Relaxed structures: I4/mmm Ba2PbO4(001) on F-43m NbRuSb(110)

3 cells of Ba2PbO4(001) on 2 of NbRuSb(110), with [010] along [1-10]; the film is strained by +0.9% and −4.9% in the plane and +1.7% along its normal. The learned potential PET-MAD placed the film on the substrate, for up to three pairs of terminations. DFT then relaxed up to 6 Å on each side of the interface, with the rest of the substrate held and the rest of the film rigid, and the same atoms of each slab alone.

The interface (18 Ba, 22 Nb, 36 O, 9 Pb, 22 Ru and 22 Sb atoms), relaxed in r2SCAN+rVV10:
129
Lattice="4.3486 0 0 0 12.2998 0 0 0 56" pbc="T T F"
Sb 4.347 3.187 6.665
Sb 4.347 9.337 6.665
Nb 0 0.055 6.952
Ru 2.178 1.536 6.974
Nb 0 6.205 6.952
Ru 2.178 7.686 6.974
Nb 2.175 3.064 8.921
Nb 2.175 9.214 8.921
Ru 0 4.665 8.98
Sb 2.175 6.14 9.046
Ru 0 10.815 8.98
Sb 2.175 12.29 9.046
Sb 0 3.084 11.139
Sb 0 9.234 11.139
Nb 0 0.014 11.183
Ru 2.173 1.543 11.182
Nb 0 6.164 11.183
Ru 2.173 7.693 11.182
Sb 2.174 0 13.33
Nb 2.174 3.075 13.33
Ru 0 4.612 13.33
Sb 2.174 6.15 13.33
Nb 2.174 9.225 13.33
Ru 0 10.762 13.33
Nb 0 0 15.504
Ru 2.174 1.538 15.504
Sb 0 3.075 15.504
Nb 0 6.15 15.504
Ru 2.174 7.687 15.504
Sb 0 9.225 15.504
Sb 2.174 0 17.678
Nb 2.174 3.075 17.678
Ru 0 4.612 17.678
Sb 2.174 6.15 17.678
Nb 2.174 9.225 17.678
Ru 0 10.762 17.678
Nb 0 0 19.853
Ru 2.174 1.538 19.853
Sb 0 3.075 19.853
Nb 0 6.15 19.853
Ru 2.174 7.687 19.853
Sb 0 9.225 19.853
Sb 2.174 0 22.027
Nb 2.174 3.075 22.027
Ru 0 4.612 22.027
Sb 2.174 6.15 22.027
Nb 2.174 9.225 22.027
Ru 0 10.762 22.027
Ru 2.174 1.545 24.215
Sb 0 3.075 24.193
Nb 0 6.143 24.192
Ru 2.174 7.673 24.172
Sb 0 9.224 24.193
Nb 0 12.291 24.222
Sb 2.174 6.097 26.303
Ru 0 10.783 26.346
Nb 2.174 3.015 26.413
Ru 0 4.572 26.408
Nb 2.174 9.216 26.369
Sb 2.174 12.266 26.387
Ru 2.174 7.785 28.323
Nb 0 6.356 28.406
Ru 2.175 1.608 28.456
Sb 0 3.062 28.569
Sb 0 9.308 28.581
Nb 0 0.097 28.684
O 0.001 5.612 30.038
O 0 12.1 30.486
Ba 2.174 9.64 31.474
Ba 2.175 5.273 31.648
O 0 3.235 31.741
Ba 2.174 1.425 31.777
O 4.348 8.254 31.75
O 2.174 11.659 33.34
O 0 5.569 33.659
Pb 0 3.355 33.833
O 2.174 3.42 33.833
Pb 0 7.68 33.764
O 2.174 7.818 33.812
Pb 0 11.277 33.839
O 0 1.182 33.939
Ba 2.174 1.251 35.68
Ba 2.174 5.478 35.688
Ba 2.174 9.572 35.9
O 0 3.529 35.976
O 0 7.72 35.966
O 0 11.433 36.066
O 2.174 1.347 38.346
O 2.174 5.446 38.346
O 2.174 9.546 38.346
Ba 0 3.397 38.565
Ba 0 7.497 38.565
Ba 0 11.597 38.565
O 0 1.347 40.536
Pb 2.174 1.347 40.535
O 2.174 3.397 40.536
O 0 5.447 40.536
Pb 2.174 5.447 40.535
O 2.174 7.497 40.536
O 0 9.547 40.536
Pb 2.174 9.546 40.535
O 2.174 11.597 40.536
Ba 0 3.397 42.506
Ba 0 7.497 42.506
Ba 0 11.597 42.506
O 2.174 1.347 42.725
O 2.174 5.447 42.725
O 2.174 9.547 42.725
O 4.347 3.402 45.072
O 4.347 7.503 45.072
O 4.347 11.602 45.072
Ba 2.167 1.345 45.281
Ba 2.167 5.445 45.281
Ba 2.167 9.545 45.281
O 4.324 1.348 47.256
O 2.167 3.396 47.275
Pb 4.345 3.398 47.253
O 4.324 5.448 47.256
O 2.167 7.496 47.275
Pb 4.345 7.498 47.253
O 4.324 9.548 47.256
O 2.167 11.596 47.275
Pb 4.345 11.598 47.253
Ba 2.172 1.348 49.219
Ba 2.172 5.448 49.219
Ba 2.172 9.548 49.219
O 4.344 3.399 49.403
O 4.344 7.499 49.403
O 4.344 11.599 49.403

The strained slab of I4/mmm Ba2PbO4(001) alone (18 Ba, 36 O and 9 Pb atoms), relaxed in r2SCAN+rVV10:
63
Lattice="4.3486 0 0 0 12.2998 0 0 0 32" pbc="T T F"
O 4.348 2.996 7.113
O 0.002 7.622 7.132
O 4.345 11.389 7.204
Ba 2.181 5.28 7.276
Ba 2.184 9.391 7.347
Ba 2.184 1.185 7.364
O 0.006 5.29 8.823
O 2.178 3.284 9.236
O 2.179 7.292 9.242
Pb 0.004 3.251 9.258
Pb 0.005 7.327 9.267
Pb 0.003 11.425 9.33
O 2.176 11.428 9.306
O 0 1.194 9.471
O 4.348 9.368 9.61
Ba 2.177 1.184 11.269
Ba 2.179 5.284 11.271
Ba 2.176 9.378 11.282
O 0.004 3.406 11.439
O 0.005 7.115 11.45
O 0.003 11.478 11.524
O 2.18 1.179 13.833
O 2.18 5.279 13.833
O 2.18 9.379 13.833
Ba 0.006 3.229 14.052
Ba 0.006 7.329 14.052
Ba 0.006 11.429 14.052
O 0.006 1.18 16.023
Pb 2.18 1.179 16.023
O 2.18 3.229 16.023
O 0.006 5.279 16.023
Pb 2.18 5.279 16.023
O 2.18 7.329 16.023
O 0.006 9.38 16.023
Pb 2.18 9.379 16.023
O 2.18 11.429 16.023
Ba 0.006 3.229 17.993
Ba 0.006 7.329 17.993
Ba 0.006 11.429 17.993
O 2.18 1.179 18.212
O 2.18 5.279 18.212
O 2.18 9.379 18.212
O 0.005 3.235 20.558
O 0.005 7.335 20.558
O 0.005 11.435 20.558
Ba 2.173 1.178 20.768
Ba 2.173 5.278 20.768
Ba 2.173 9.377 20.768
O 4.33 1.181 22.743
Pb 0.003 3.23 22.74
O 4.33 5.281 22.743
Pb 0.003 7.33 22.74
O 4.33 9.38 22.743
Pb 0.003 11.43 22.74
O 2.173 3.228 22.762
O 2.173 7.328 22.762
O 2.173 11.428 22.762
Ba 2.178 1.18 24.706
Ba 2.178 5.28 24.706
Ba 2.178 9.38 24.706
O 0.001 3.232 24.89
O 0.001 7.331 24.89
O 0.001 11.431 24.89
